Relaxed structures from a DFT study of MoF6 adsorbed on amorphous SiO2 with 2.1 OSiMe3 and 2.1 OH per nm²

They can include metastable forms and reference structures, such as a clean host or a free molecule. Learned potentials proposed many of the starting structures, and made any amorphous part.

A slab (C9F6H36MoO60Si32), relaxed in r2SCAN+rVV10 with the first 34 atoms held:
144
Lattice="12.0481 0 0 -0.1842 12.0409 0 0 0 35" pbc="T T F"
H 6.495 8.504 5
H 1.397 2.37 5.221
H 5.891 4.253 5.189
H 11.44 11.547 5.236
O 0.269 11.591 5.618
O 0.771 2.226 5.933
O 8.161 3.645 6.092
H 10.633 4.226 6.212
Si 6.606 3.958 6.436
Si 6.571 8.685 6.449
Si 0.771 0.764 6.654
O 7.192 10.182 6.744
H 2.94 4.14 6.884
Si 9.444 3.98 7.027
O 5.941 2.668 7.147
O 7.549 7.546 7.092
O 5.076 8.57 7.086
O 2.237 0.405 7.21
O 6.488 5.182 7.481
O 9.145 0.083 7.704
O 11.695 0.874 7.784
O 9.067 5.368 7.81
O 3.884 10.753 7.875
O 9.703 2.679 7.951
Si 7.654 6.183 7.968
Si 7.948 10.878 8
Si 3.326 0.06 8.346
Si 10.2 1.178 8.301
Si 4.285 9.267 8.312
O 8.806 9.659 8.647
O 2.967 8.441 8.835
O 6.863 11.426 9.101
O 5.329 9.28 9.562
O 2.308 11.819 9.685
Si 3.014 4.298 8.327
O 3.041 5.894 8.449
O 4.472 1.161 8.659
Si 5.359 2.514 8.659
O 4.374 3.737 8.992
O 1.794 3.616 9.151
O 7.318 6.449 9.524
Si 2.863 7.019 9.562
O 6.539 2.635 9.772
O 10.336 1.086 9.905
O 1.407 6.783 10.24
Si 9.178 9.479 10.222
O 10.658 10.018 10.494
O 11.727 3.264 10.553
O 4.13 7.035 10.586
Si 1.292 3.316 10.664
O 9.007 7.964 10.747
Si 7.088 11.492 10.714
O 9.049 3.164 10.752
Si 10.455 2.345 10.932
Si 4.977 8.395 10.921
Si 7.603 2.457 10.976
Si 7.673 7.068 10.966
Si 1.984 0.295 11.123
O 7.917 0.877 11.072
O 8.147 10.354 11.099
O 1.965 1.93 11.21
O 0.289 11.844 11.318
O 6.413 7.947 11.515
O 1.676 4.583 11.64
Si 1.155 6.13 11.702
O 5.834 11.325 11.724
Si 11.4 10.631 11.788
O 4.013 9.261 11.882
O 7.993 5.913 12.042
O 11.678 6.182 12.272
O 0.254 9.396 12.323
O 2.695 11.598 12.253
O 10.756 1.811 12.421
O 7.077 2.873 12.46
O 1.918 7.181 12.694
O 10.358 11.259 12.875
Si 3.357 10.286 12.952
Si 1.142 8.486 13.322
Si 5.906 11.379 13.378
Si 10.256 0.711 13.5
O 9.378 4.134 13.462
Si 8.648 5.582 13.469
O 8.714 1.098 13.792
Si 7.348 1.957 13.787
F 5.137 6.168 13.85
Si 11.319 6.497 13.85
O 6.162 0.867 13.868
O 9.717 6.711 13.929
O 2.293 9.466 13.871
H 7.222 9.621 13.871
O 4.501 10.824 13.933
H 10.19 4.062 13.984
O 7.164 10.578 13.981
H 2.2 3.498 14.104
F 7.183 7.79 14.234
O 0.066 7.831 14.356
O 7.447 5.423 14.605
H 0.901 2.47 14.724
O 11.737 5.227 14.743
F 4.985 8.339 14.839
H 1.49 11.761 14.761
O 11.061 0.858 14.884
H 7.265 4.468 14.859
C 1.653 3.21 15.006
O 7.201 2.889 15.115
H 2.662 6.278 15.093
H 10.65 9.766 15.146
Mo 5.963 6.862 15.35
H 2.367 2.73 15.679
Si 0.887 4.704 15.793
C 1.244 11.702 15.822
F 5.498 5.187 16.022
C 2.162 6.033 16.034
C 10.515 10.318 16.076
Si 11.464 11.918 16.103
H 4.645 1.535 16.188
H 9.443 10.497 16.199
H 1.614 10.744 16.191
H 1.989 0.451 16.326
H 7.012 11.951 16.337
H 1.741 6.952 16.446
F 7.373 7.05 16.524
H 8.739 0.725 16.554
Si 6.897 2.356 16.701
H 2.927 5.677 16.729
C 7.706 0.694 16.9
C 5.063 2.205 16.944
H 4.558 3.168 16.873
F 5.019 7.31 16.874
H 10.84 9.668 16.893
H 11.241 3.629 17.235
C -0.004 4.352 17.386
H 8.772 3.681 17.595
C 11.429 0.733 17.742
H 7.272 4.608 17.69
H 0.03 1.607 17.813
C 7.702 3.612 17.805
H 11.598 5.272 17.774
H 4.848 1.775 17.926
H 7.712 0.401 17.953
H 10.406 1.047 17.952
H 0.664 3.957 18.154
H 11.731 0.043 18.536
H 7.591 3.323 18.853

A slab (C9F6H36MoO60Si32), relaxed in r2SCAN+rVV10 with the first 34 atoms held:
144
Lattice="12.0481 0 0 -0.1842 12.0409 0 0 0 35" pbc="T T F"
H 6.495 8.504 5
H 1.397 2.37 5.221
H 5.891 4.253 5.189
H 11.44 11.547 5.236
O 0.269 11.591 5.618
O 0.771 2.226 5.933
O 8.161 3.645 6.092
H 10.633 4.226 6.212
Si 6.606 3.958 6.436
Si 6.571 8.685 6.449
Si 0.771 0.764 6.654
O 7.192 10.182 6.744
H 2.94 4.14 6.884
Si 9.444 3.98 7.027
O 5.941 2.668 7.147
O 7.549 7.546 7.092
O 5.076 8.57 7.086
O 2.237 0.405 7.21
O 6.488 5.182 7.481
O 9.145 0.083 7.704
O 11.695 0.874 7.784
O 9.067 5.368 7.81
O 3.884 10.753 7.875
O 9.703 2.679 7.951
Si 7.654 6.183 7.968
Si 7.948 10.878 8
Si 3.326 0.06 8.346
Si 10.2 1.178 8.301
Si 4.285 9.267 8.312
O 8.806 9.659 8.647
O 2.967 8.441 8.835
O 6.863 11.426 9.101
O 5.329 9.28 9.562
O 2.308 11.819 9.685
Si 3.009 4.299 8.332
O 3.011 5.895 8.461
O 4.474 1.163 8.662
Si 5.364 2.518 8.671
O 4.379 3.746 8.987
O 1.798 3.607 9.162
O 7.32 6.433 9.534
Si 2.848 7.021 9.577
O 6.524 2.631 9.822
O 10.324 1.082 9.907
Si 9.208 9.47 10.208
O 1.407 6.792 10.284
O 10.697 9.997 10.455
O 11.725 3.244 10.555
O 4.136 7.025 10.579
Si 1.292 3.316 10.677
O 8.994 7.966 10.735
Si 7.106 11.475 10.697
O 9.042 3.16 10.797
Si 10.451 2.337 10.937
Si 4.945 8.407 10.911
Si 7.599 2.439 11.026
Si 7.64 7.096 10.967
Si 2.014 0.297 11.139
O 7.91 0.857 11.085
O 8.206 10.376 11.099
O 1.971 1.93 11.216
O 0.325 11.824 11.35
O 6.398 8.018 11.496
O 1.658 4.58 11.655
Si 1.143 6.129 11.748
O 5.853 11.228 11.685
O 3.909 9.279 11.789
Si 11.435 10.59 11.764
O 7.895 6.04 12.16
O 11.666 6.19 12.309
O 0.274 9.348 12.284
O 2.757 11.642 12.28
O 10.727 1.802 12.43
O 7.146 2.78 12.552
O 1.928 7.165 12.739
O 10.351 11.205 12.829
Si 3.348 10.271 12.936
Si 1.146 8.475 13.34
Si 5.955 11.193 13.327
H 8.023 10.357 13.372
Si 10.317 0.66 13.494
Si 8.246 6.322 13.727
O 6.231 0.664 13.846
Si 7.376 1.8 13.845
Si 11.211 6.587 13.846
O 9.674 7.082 13.796
O 7.172 10.21 13.81
O 8.762 0.951 13.85
F 4.681 7.553 13.867
O 2.261 9.51 13.869
O 4.578 10.622 13.913
H 7.197 8.358 14.163
O 7.151 7.401 14.377
O 0.062 7.863 14.372
O 8.361 5.017 14.618
F 5.581 5.455 14.603
O 11.204 0.748 14.821
H 7.696 4.332 14.79
O 11.452 5.341 14.801
O 7.182 2.664 15.19
H 10.51 9.69 15.264
H 4.205 1.716 15.398
H 0.586 2.686 15.589
H 1.906 3.857 15.63
Mo 5.219 7.018 15.554
H 1.326 10.883 15.639
H 4.275 3.428 15.85
F 5.773 8.736 15.947
H 9.098 10.576 15.861
F 3.599 7.803 15.975
C 10.149 10.345 16.06
C 4.505 2.415 16.182
C 1.02 3.507 16.164
Si 11.18 11.891 16.223
Si 11.854 4.898 16.352
C 0.935 11.515 16.438
H 1.704 0.398 16.45
H 5.957 11.8 16.469
Si 6.307 2.244 16.581
H 9.787 3.591 16.633
F 4.369 5.758 16.617
F 6.59 6.62 16.726
H 1.507 6.664 16.748
H 7.778 0.258 16.906
C 6.719 0.484 17.045
H 10.181 9.772 16.991
H 3.894 2.211 17.065
H 1.354 3.117 17.128
C 10.278 4.39 17.192
H 9.58 5.229 17.236
C 0.581 6.343 17.231
H -0.093 7.203 17.262
H 1.113 10.994 17.382
H 9.737 1.244 17.486
C 10.752 0.877 17.648
H 6.772 4.458 17.584
H 11.394 1.743 17.816
C 6.844 3.419 17.909
H 6.491 0.318 18.102
H 7.873 3.235 18.221
H 10.454 4.04 18.212
H 0.823 6.071 18.262
H 10.748 0.28 18.564
H 6.201 3.3 18.785

A slab (C9F6H36MoO60Si32), relaxed in r2SCAN+rVV10 with the first 34 atoms held:
144
Lattice="12.0481 0 0 -0.1842 12.0409 0 0 0 35" pbc="T T F"
H 6.495 8.504 5
H 1.397 2.37 5.221
H 5.891 4.253 5.189
H 11.44 11.547 5.236
O 0.269 11.591 5.618
O 0.771 2.226 5.933
O 8.161 3.645 6.092
H 10.633 4.226 6.212
Si 6.606 3.958 6.436
Si 6.571 8.685 6.449
Si 0.771 0.764 6.654
O 7.192 10.182 6.744
H 2.94 4.14 6.884
Si 9.444 3.98 7.027
O 5.941 2.668 7.147
O 7.549 7.546 7.092
O 5.076 8.57 7.086
O 2.237 0.405 7.21
O 6.488 5.182 7.481
O 9.145 0.083 7.704
O 11.695 0.874 7.784
O 9.067 5.368 7.81
O 3.884 10.753 7.875
O 9.703 2.679 7.951
Si 7.654 6.183 7.968
Si 7.948 10.878 8
Si 3.326 0.06 8.346
Si 10.2 1.178 8.301
Si 4.285 9.267 8.312
O 8.806 9.659 8.647
O 2.967 8.441 8.835
O 6.863 11.426 9.101
O 5.329 9.28 9.562
O 2.308 11.819 9.685
Si 3.015 4.297 8.331
O 3.029 5.894 8.452
O 4.474 1.16 8.66
Si 5.365 2.513 8.667
O 4.382 3.74 8.991
O 1.801 3.61 9.161
O 7.315 6.44 9.527
Si 2.86 7.017 9.569
O 6.535 2.614 9.803
O 10.336 1.094 9.906
Si 9.199 9.47 10.21
O 1.419 6.781 10.272
O 10.682 10.013 10.463
O 11.735 3.257 10.569
O 4.144 7.025 10.573
Si 1.302 3.32 10.68
O 9.008 7.961 10.722
Si 7.101 11.478 10.702
O 9.042 3.163 10.797
Si 10.456 2.348 10.94
Si 4.97 8.395 10.913
Si 7.604 2.43 11.01
Si 7.668 7.072 10.965
Si 2.002 0.297 11.132
O 7.937 0.85 11.076
O 8.174 10.351 11.104
O 1.977 1.93 11.217
O 0.309 11.84 11.348
O 6.413 7.978 11.51
O 1.694 4.58 11.654
Si 1.17 6.129 11.742
O 5.847 11.274 11.703
Si 11.413 10.613 11.772
O 3.969 9.247 11.852
O 7.974 5.989 12.107
O 11.7 6.174 12.308
O 0.262 9.379 12.303
O 2.742 11.619 12.259
O 10.722 1.816 12.435
O 7.096 2.769 12.515
O 1.944 7.192 12.717
O 10.315 11.232 12.817
Si 3.349 10.273 12.94
Si 1.144 8.486 13.334
Si 5.934 11.234 13.349
H 7.937 10.237 13.365
Si 10.286 0.681 13.495
Si 8.326 6.199 13.695
Si 7.341 1.837 13.843
Si 11.251 6.564 13.848
O 9.717 7.04 13.791
O 6.206 0.699 13.891
O 8.742 1.022 13.873
O 2.268 9.507 13.879
O 7.104 10.226 13.854
O 4.541 10.69 13.932
H 4.32 3.687 14.065
H 6.932 7.907 14.168
O 8.64 4.812 14.418
H 5.303 5.121 14.409
O 7.139 7.007 14.444
O 0.085 7.854 14.373
H 7.99 4.158 14.722
O 11.177 0.732 14.822
O 11.56 5.325 14.8
C 4.738 4.304 14.865
O 7.137 2.766 15.145
F 4.698 8.143 15.214
H 10.473 9.672 15.237
H 3.904 4.756 15.409
H 0.436 2.59 15.655
H 1.884 3.592 15.65
H 9.018 10.528 15.77
H 1.232 10.915 15.797
H 4.481 1.219 15.914
Si 5.8 3.313 16.026
C 10.064 10.319 16.016
C 0.966 3.372 16.201
Si 11.047 11.885 16.237
Si 11.965 4.899 16.348
H 1.774 6.507 16.495
C 0.789 11.53 16.583
H 1.552 0.412 16.654
C 4.896 1.841 16.709
F 5.176 10.241 16.712
H 9.793 3.823 16.803
H 7.012 5.258 16.94
F 2.916 8.962 16.884
H 10.066 9.745 16.948
Mo 4.684 8.505 17.004
C 0.898 6.288 17.109
H 1.25 2.979 17.181
H 0.314 7.208 17.185
F 6.449 8.059 17.159
H 5.554 1.214 17.316
H 9.444 1.172 17.304
H 4.071 2.173 17.345
C 10.388 4.599 17.287
H 9.781 5.507 17.314
F 4.221 6.758 17.33
C 6.526 4.375 17.363
H 0.904 10.987 17.525
C 10.461 0.879 17.578
H 11.031 1.79 17.766
H 7.271 3.825 17.944
H 5.748 4.719 18.047
H 1.249 6.023 18.11
H 10.582 4.293 18.318
H 10.405 0.318 18.515
F 4.607 8.825 18.809

A slab (C9F6H36MoO60Si32), relaxed in r2SCAN+rVV10 with the first 34 atoms held:
144
Lattice="12.0481 0 0 -0.1842 12.0409 0 0 0 35" pbc="T T F"
H 6.495 8.504 5
H 1.397 2.37 5.221
H 5.891 4.253 5.189
H 11.44 11.547 5.236
O 0.269 11.591 5.618
O 0.771 2.226 5.933
O 8.161 3.645 6.092
H 10.633 4.226 6.212
Si 6.606 3.958 6.436
Si 6.571 8.685 6.449
Si 0.771 0.764 6.654
O 7.192 10.182 6.744
H 2.94 4.14 6.884
Si 9.444 3.98 7.027
O 5.941 2.668 7.147
O 7.549 7.546 7.092
O 5.076 8.57 7.086
O 2.237 0.405 7.21
O 6.488 5.182 7.481
O 9.145 0.083 7.704
O 11.695 0.874 7.784
O 9.067 5.368 7.81
O 3.884 10.753 7.875
O 9.703 2.679 7.951
Si 7.654 6.183 7.968
Si 7.948 10.878 8
Si 3.326 0.06 8.346
Si 10.2 1.178 8.301
Si 4.285 9.267 8.312
O 8.806 9.659 8.647
O 2.967 8.441 8.835
O 6.863 11.426 9.101
O 5.329 9.28 9.562
O 2.308 11.819 9.685
Si 3.013 4.297 8.331
O 3.029 5.894 8.453
O 4.474 1.16 8.66
Si 5.365 2.513 8.667
O 4.38 3.74 8.992
O 1.798 3.612 9.16
O 7.309 6.449 9.523
Si 2.861 7.018 9.569
O 6.534 2.616 9.803
O 10.335 1.094 9.906
Si 9.196 9.471 10.211
O 1.42 6.785 10.272
O 10.678 10.016 10.457
O 11.732 3.256 10.571
O 4.144 7.027 10.575
Si 1.299 3.322 10.679
O 9.008 7.963 10.725
Si 7.098 11.48 10.703
O 9.04 3.163 10.801
Si 10.453 2.346 10.942
Si 4.973 8.395 10.915
Si 7.602 2.43 11.012
Si 7.671 7.069 10.963
Si 1.998 0.301 11.129
O 7.938 0.851 11.072
O 8.167 10.347 11.106
O 1.979 1.933 11.215
O 0.303 11.85 11.336
O 6.411 7.965 11.523
O 1.688 4.583 11.654
Si 1.165 6.13 11.739
O 5.843 11.284 11.706
Si 11.416 10.617 11.761
O 3.975 9.248 11.858
O 7.987 5.962 12.077
O 11.69 6.183 12.294
O 0.28 9.386 12.276
O 2.732 11.617 12.256
O 10.721 1.81 12.435
O 7.088 2.764 12.516
O 1.936 7.188 12.723
O 10.322 11.224 12.816
Si 3.344 10.276 12.941
Si 1.138 8.493 13.324
H 7.91 10.208 13.355
Si 5.926 11.245 13.354
Si 10.282 0.673 13.491
Si 8.361 6.077 13.667
Si 7.342 1.833 13.843
Si 11.253 6.564 13.84
O 9.703 6.991 13.801
O 6.191 0.711 13.9
O 8.735 1.004 13.858
O 2.265 9.505 13.879
O 7.093 10.246 13.867
O 4.528 10.706 13.934
H 4.251 3.547 14.223
H 6.758 7.574 14.151
O 8.759 4.662 14.294
H 5.23 5.009 14.448
O 0.057 7.879 14.353
O 7.132 6.751 14.482
H 8.115 4.069 14.716
O 11.166 0.727 14.823
O 11.62 5.338 14.787
C 4.707 4.203 14.97
O 7.172 2.753 15.158
F 4.84 8.19 15.177
H 10.424 9.684 15.268
H 1.892 3.509 15.593
H 3.903 4.66 15.553
H 0.397 2.581 15.669
H 8.974 10.557 15.785
H 1.184 10.882 15.84
C 10.016 10.34 16.04
H 4.628 1.139 16.096
Si 5.866 3.281 16.092
C 0.984 3.347 16.179
Si 11.014 11.898 16.249
Si 0.013 4.922 16.327
H 1.936 6.461 16.365
C 0.75 11.524 16.61
H 1.527 0.399 16.656
F 5.366 10.299 16.655
C 5.052 1.797 16.857
H 9.866 3.946 16.863
H 7.077 5.276 16.895
F 3.094 9.053 16.862
C 1.082 6.282 17.025
Mo 4.855 8.572 16.968
H 10.007 9.774 16.976
H 0.537 7.223 17.119
F 6.617 8.104 17.09
H 1.281 2.96 17.158
H 9.423 1.23 17.272
C 10.502 4.708 17.318
H 9.931 5.64 17.341
F 4.376 6.835 17.319
C 6.626 4.398 17.364
H 5.759 1.212 17.451
H 4.241 2.113 17.519
C 10.43 0.923 17.568
H 0.857 11.005 17.566
H 11.014 1.827 17.751
H 7.401 3.881 17.934
H 1.474 6.012 18.009
H 5.869 4.751 18.068
H 10.707 4.414 18.35
H 10.349 0.377 18.511
F 4.815 8.904 18.77

A slab (C9F6H36MoO60Si32), relaxed in r2SCAN+rVV10 with the first 34 atoms held:
144
Lattice="12.0481 0 0 -0.1842 12.0409 0 0 0 35" pbc="T T F"
H 6.495 8.504 5
H 1.397 2.37 5.221
H 5.891 4.253 5.189
H 11.44 11.547 5.236
O 0.269 11.591 5.618
O 0.771 2.226 5.933
O 8.161 3.645 6.092
H 10.633 4.226 6.212
Si 6.606 3.958 6.436
Si 6.571 8.685 6.449
Si 0.771 0.764 6.654
O 7.192 10.182 6.744
H 2.94 4.14 6.884
Si 9.444 3.98 7.027
O 5.941 2.668 7.147
O 7.549 7.546 7.092
O 5.076 8.57 7.086
O 2.237 0.405 7.21
O 6.488 5.182 7.481
O 9.145 0.083 7.704
O 11.695 0.874 7.784
O 9.067 5.368 7.81
O 3.884 10.753 7.875
O 9.703 2.679 7.951
Si 7.654 6.183 7.968
Si 7.948 10.878 8
Si 3.326 0.06 8.346
Si 10.2 1.178 8.301
Si 4.285 9.267 8.312
O 8.806 9.659 8.647
O 2.967 8.441 8.835
O 6.863 11.426 9.101
O 5.329 9.28 9.562
O 2.308 11.819 9.685
Si 3.016 4.298 8.331
O 3.031 5.895 8.449
O 4.474 1.161 8.66
Si 5.365 2.513 8.667
O 4.383 3.742 8.991
O 1.804 3.612 9.163
O 7.315 6.436 9.529
Si 2.855 7.017 9.568
O 6.535 2.613 9.803
O 10.336 1.091 9.906
Si 9.203 9.469 10.211
O 1.411 6.775 10.263
O 10.686 10.007 10.473
O 11.734 3.254 10.563
O 4.139 7.024 10.574
Si 1.301 3.321 10.68
O 9.004 7.96 10.721
Si 7.104 11.476 10.701
O 9.043 3.163 10.791
Si 10.455 2.348 10.936
Si 4.963 8.396 10.909
Si 7.606 2.429 11.008
Si 7.659 7.078 10.965
Si 2.006 0.298 11.135
O 7.938 0.849 11.077
O 8.181 10.353 11.102
O 1.978 1.932 11.218
O 0.314 11.839 11.354
O 6.407 7.99 11.504
O 1.681 4.582 11.657
Si 1.159 6.132 11.739
O 5.851 11.268 11.702
O 3.958 9.251 11.84
Si 11.416 10.614 11.78
O 7.945 6.007 12.126
O 11.686 6.176 12.307
O 0.265 9.386 12.321
O 2.751 11.626 12.264
O 10.719 1.824 12.435
O 7.107 2.768 12.516
O 1.936 7.198 12.701
O 10.317 11.239 12.823
Si 3.355 10.274 12.939
Si 1.15 8.484 13.346
Si 5.948 11.225 13.348
H 7.975 10.272 13.383
Si 10.293 0.689 13.5
Si 8.282 6.271 13.711
Si 7.346 1.837 13.845
H 4.361 3.4 13.817
Si 11.222 6.594 13.832
O 9.694 7.083 13.779
O 7.13 10.228 13.849
O 6.214 0.691 13.888
O 8.75 1.027 13.884
O 2.28 9.505 13.882
O 4.561 10.661 13.93
H 5.28 4.901 13.987
H 6.99 8.062 14.186
O 7.115 7.135 14.431
O 0.078 7.851 14.371
C 4.708 4.147 14.536
O 8.57 4.904 14.482
H 7.937 4.205 14.715
O 11.194 0.755 14.819
O 11.489 5.345 14.797
H 3.831 4.65 14.947
O 7.131 2.773 15.14
H 10.582 9.69 15.201
H 0.486 2.596 15.593
H 1.841 3.731 15.633
F 2.643 6.629 15.597
H 3.815 8.843 15.7
H 1.34 10.987 15.735
H 9.132 10.49 15.829
Si 5.724 3.371 15.886
H 4.482 1.229 15.962
C 10.195 10.304 16.015
C 0.942 3.408 16.162
Si 11.138 11.894 16.227
Si 11.804 4.804 16.296
H 5.105 7.749 16.351
C 0.899 11.605 16.52
H 1.633 0.507 16.561
H 6.776 5.481 16.639
C 4.244 8.381 16.581
C 4.833 1.958 16.695
H 9.665 3.714 16.762
F 1.692 8.458 16.95
H 10.267 9.708 16.929
H 1.243 3.029 17.14
C 6.348 4.6 17.125
F 0.497 6.031 17.076
H 3.964 2.34 17.238
C 10.252 4.503 17.235
H 9.639 5.407 17.244
H 9.529 1.122 17.362
H 5.472 1.439 17.413
Mo 2.805 7.051 17.407
H 4.49 9.101 17.36
F 3.009 5.207 17.492
H 1.056 11.08 17.466
C 10.56 0.849 17.601
H 11.115 1.768 17.796
H 7.123 4.152 17.753
H 5.541 4.932 17.78
H 10.458 4.215 18.268
H 10.544 0.269 18.527
F 4.247 6.995 18.568
F 1.879 7.224 18.99

A slab (C9H36O60Si32), relaxed in r2SCAN+rVV10 with the first 34 atoms held:
137
Lattice="12.0481 0 0 -0.1842 12.0409 0 0 0 31" pbc="T T F"
H 6.495 8.504 5
H 1.397 2.37 5.221
H 5.891 4.253 5.189
H 11.44 11.547 5.236
O 0.269 11.591 5.618
O 0.771 2.226 5.933
O 8.161 3.645 6.092
H 10.633 4.226 6.212
Si 6.606 3.958 6.436
Si 6.571 8.685 6.449
Si 0.771 0.764 6.654
O 7.192 10.182 6.744
H 2.94 4.14 6.884
Si 9.444 3.98 7.027
O 5.941 2.668 7.147
O 7.549 7.546 7.092
O 5.076 8.57 7.086
O 2.237 0.405 7.21
O 6.488 5.182 7.481
O 9.145 0.083 7.704
O 11.695 0.874 7.784
O 9.067 5.368 7.81
O 3.884 10.753 7.875
O 9.703 2.679 7.951
Si 7.654 6.183 7.968
Si 7.948 10.878 8
Si 3.326 0.06 8.346
Si 10.2 1.178 8.301
Si 4.285 9.267 8.312
O 8.806 9.659 8.647
O 2.967 8.441 8.835
O 6.863 11.426 9.101
O 5.329 9.28 9.562
O 2.308 11.819 9.685
Si 3.015 4.301 8.331
O 3.031 5.897 8.461
O 4.472 1.161 8.658
Si 5.362 2.513 8.663
O 4.379 3.741 8.99
O 1.8 3.621 9.165
O 7.312 6.464 9.516
Si 2.862 7.023 9.575
O 6.532 2.616 9.791
O 10.341 1.09 9.903
Si 9.182 9.471 10.216
O 1.416 6.792 10.275
O 10.664 10.021 10.464
O 11.728 3.268 10.556
O 4.136 7.037 10.589
Si 1.293 3.324 10.677
O 9.008 7.964 10.748
Si 7.092 11.495 10.705
O 9.041 3.163 10.752
Si 10.452 2.354 10.927
Si 4.984 8.397 10.924
Si 7.606 2.442 10.992
Si 7.675 7.057 10.969
Si 1.999 0.301 11.129
O 7.944 0.863 11.068
O 8.149 10.347 11.107
O 1.972 1.936 11.216
O 0.301 11.853 11.326
O 6.419 7.949 11.522
O 1.666 4.586 11.664
Si 1.149 6.135 11.736
O 5.837 11.33 11.713
Si 11.413 10.626 11.757
O 4.003 9.258 11.878
O 8.001 5.894 12.017
O 11.671 6.197 12.294
O 0.285 9.397 12.267
O 2.725 11.614 12.259
O 10.745 1.804 12.41
O 7.09 2.812 12.487
O 1.912 7.183 12.738
O 10.334 11.227 12.829
Si 3.367 10.289 12.955
Si 1.132 8.506 13.319
H 7.836 10.158 13.254
Si 5.934 11.328 13.366
Si 10.282 0.686 13.474
O 9.364 4.183 13.484
Si 8.575 5.613 13.507
O 8.745 1.044 13.837
Si 7.373 1.913 13.827
Si 11.252 6.563 13.847
O 6.197 0.803 13.905
O 9.658 6.787 13.884
O 2.277 9.498 13.876
O 7.15 10.403 13.884
O 4.54 10.76 13.944
H 10.123 4.114 14.075
O 0.01 7.907 14.335
O 7.381 5.622 14.592
H 2.038 3.368 14.704
O 11.177 0.781 14.802
H 7.127 4.719 14.838
O 11.669 5.338 14.806
O 7.232 2.852 15.132
H 0.57 2.574 15.274
H 2.607 6.286 15.297
H 10.394 9.756 15.414
C 1.362 3.269 15.558
H 1.203 10.79 15.643
H 4.302 2.35 15.911
H 9.006 10.73 15.893
Si 0.669 4.919 16.037
C 2.019 6.186 16.212
C 10.037 10.476 16.155
Si 11.144 11.97 16.226
H 4.648 4.047 16.258
H 1.714 0.319 16.374
H 1.93 2.824 16.378
C 0.878 11.484 16.42
H 1.627 7.171 16.473
H 6.185 0.172 16.648
C 4.812 3.023 16.604
Si 6.621 2.608 16.674
H 7.888 0.489 16.978
H 2.704 5.88 17.008
H 10.015 9.966 17.121
C 6.871 0.835 17.178
H 9.877 1.558 17.407
H 7.483 4.81 17.386
H 1.041 10.997 17.385
H 10.841 4.169 17.464
C 10.843 1.088 17.602
H 4.34 2.92 17.584
C 11.688 4.847 17.586
H 11.584 1.882 17.716
H 8.605 3.526 17.84
C 7.548 3.788 17.769
H 11.288 5.835 17.827
H 6.69 0.715 18.25
H 0.221 4.504 18.445
H 10.771 0.561 18.558
H 7.139 3.784 18.783
